Relaxed point defects in HfSi (Pnma)

Each is one defect in a periodic cell, named by the atoms that it adds and removes. Nearby atoms may have rearranged, and its site needn't be the most stable one. Unless it was free, the lattice is the bulk crystal's, which may come from another functional.

Ru in place of one Si atom (Hf24RuSi23), relaxed in r2SCAN:
48
Lattice="6.8684 -3.7717 -5.2262 13.7368 -7.5434 0 -6.8684 -7.5434 0" pbc="T T T"
Hf 8.057 -14.135 -4.604
Hf 14.955 -14.136 -4.563
Hf 1.205 -10.368 -4.578
Hf 8.091 -10.361 -4.566
Hf 14.955 -10.376 -4.566
Hf 8.083 -6.6 -4.568
Si 10.016 -16.023 -4.508
Si 3.143 -12.254 -4.51
Si 10.019 -12.256 -4.502
Si 16.883 -12.254 -4.5
Si 3.14 -8.483 -4.501
Si 10.02 -8.48 -4.503
Hf 11.522 -14.131 -3.262
Si 6.581 -12.252 -3.331
Si 13.452 -12.246 -3.332
Hf 4.652 -10.365 -3.267
Hf 11.508 -10.368 -3.261
Si -0.278 -8.485 -3.322
Si 6.582 -8.488 -3.333
Si 13.446 -8.483 -3.331
Hf 4.643 -6.606 -3.257
Hf 11.505 -6.593 -3.259
Si 6.587 -4.712 -3.325
Hf 4.641 -2.828 -3.286
Hf 9.111 -16.024 -1.955
Hf 9.103 -12.259 -1.955
Hf 2.21 -12.247 -1.971
Hf 2.21 -8.499 -1.963
Hf 9.102 -8.5 -1.963
Hf 2.244 -4.696 -1.955
Si 7.158 -14.141 -1.879
Ru 0.241 -10.373 -1.866
Si 7.174 -10.378 -1.875
Si 14.041 -10.363 -1.88
Si 0.307 -6.566 -1.889
Si 7.172 -6.63 -1.887
Hf 5.673 -12.261 -0.654
Si 3.74 -10.373 -0.724
Si 10.601 -10.369 -0.714
Hf -1.193 -8.454 -0.659
Hf 12.535 -8.484 -0.657
Si -3.132 -6.589 -0.724
Si 3.728 -6.612 -0.721
Si 10.596 -6.597 -0.733
Hf -1.198 -4.7 -0.65
Hf 5.671 -4.742 -0.659
Si 3.75 -2.825 -0.719
Hf 5.678 -8.499 -0.648

Nb in place of one Hf atom (Hf23NbSi24), relaxed in r2SCAN:
48
Lattice="6.8684 -3.7717 -5.2262 13.7368 -7.5434 0 -6.8684 -7.5434 0" pbc="T T T"
Hf 8.086 -14.137 -4.564
Hf 14.947 -14.144 -4.568
Nb 1.219 -10.368 -4.562
Hf 8.08 -10.374 -4.568
Hf 14.944 -10.362 -4.568
Hf 8.079 -6.594 -4.571
Si 10.012 -16.031 -4.498
Si 10.019 -12.252 -4.496
Si 16.874 -12.256 -4.496
Si 3.123 -12.242 -4.5
Si 3.123 -8.499 -4.497
Si 10.011 -8.479 -4.497
Hf 11.515 -14.149 -3.269
Si 6.578 -12.256 -3.334
Si 13.445 -12.256 -3.34
Hf 4.638 -10.372 -3.266
Hf 11.513 -10.364 -3.266
Si -0.27 -8.497 -3.345
Si 6.577 -8.485 -3.341
Si 13.444 -8.477 -3.335
Hf 4.647 -6.596 -3.275
Hf 11.509 -6.588 -3.263
Si 6.596 -4.7 -3.348
Hf 4.651 -2.826 -3.271
Hf 9.097 -16.028 -1.952
Hf 2.235 -12.254 -1.956
Hf 9.099 -12.259 -1.952
Hf 2.237 -8.483 -1.952
Hf 9.099 -8.486 -1.955
Hf 2.231 -4.711 -1.955
Si 7.181 -14.141 -1.853
Si 0.313 -10.368 -1.9
Si 7.17 -10.371 -1.881
Si 14.034 -10.369 -1.882
Si 0.302 -6.601 -1.888
Si 7.17 -6.594 -1.889
Hf 5.671 -12.26 -0.652
Si 3.736 -10.369 -0.723
Si 10.599 -10.373 -0.722
Hf -1.2 -8.489 -0.66
Hf 5.669 -8.484 -0.659
Hf 12.537 -8.48 -0.653
Si -3.147 -6.601 -0.719
Si 3.74 -6.592 -0.728
Si 10.601 -6.6 -0.724
Hf -1.208 -4.72 -0.656
Hf 5.674 -4.704 -0.664
Si 3.731 -2.823 -0.725

Nb in place of one Si atom (Hf24NbSi23), relaxed in r2SCAN:
48
Lattice="6.8684 -3.7717 -5.2262 13.7368 -7.5434 0 -6.8684 -7.5434 0" pbc="T T T"
Hf 14.931 -14.103 -4.599
Hf 1.198 -10.368 -4.574
Hf 8.078 -10.354 -4.582
Hf 14.955 -10.383 -4.571
Hf 8.066 -6.639 -4.587
Si 10.027 -16.063 -4.497
Si 3.138 -12.284 -4.536
Si 16.889 -12.259 -4.486
Si 10.018 -12.216 -4.508
Si 3.13 -8.462 -4.542
Si 10.021 -8.469 -4.494
Hf 8.099 -14.135 -4.395
Si 13.428 -12.238 -3.351
Hf 11.493 -14.13 -3.299
Si 6.542 -12.233 -3.327
Hf 4.57 -10.365 -3.264
Si -0.258 -8.464 -3.327
Si 6.549 -8.507 -3.347
Si 13.442 -8.496 -3.309
Hf 4.645 -6.591 -3.267
Hf 11.513 -6.609 -3.254
Si 6.63 -4.728 -3.307
Hf 4.685 -2.84 -3.268
Hf 11.506 -10.356 -3.247
Hf 9.096 -16.033 -1.955
Hf 2.289 -12.484 -2.002
Hf 9.08 -12.245 -1.967
Hf 9.086 -8.506 -1.958
Hf 2.296 -8.256 -2.015
Hf 2.235 -4.697 -1.957
Si 7.133 -10.376 -1.897
Si 14.037 -10.372 -1.893
Si 7.126 -6.668 -1.891
Si 0.263 -6.545 -1.915
Si 7.124 -14.13 -1.832
Nb 0.597 -10.359 -1.786
Si 3.55 -10.372 -0.774
Hf 5.616 -12.219 -0.655
Si 10.597 -10.367 -0.728
Hf -1.196 -8.463 -0.676
Hf 5.612 -8.524 -0.667
Si 10.644 -6.654 -0.695
Si -3.135 -6.598 -0.738
Si 3.78 -6.542 -0.69
Hf -1.214 -4.7 -0.667
Hf 5.706 -4.714 -0.662
Si 3.766 -2.83 -0.743
Hf 12.55 -8.517 -0.637
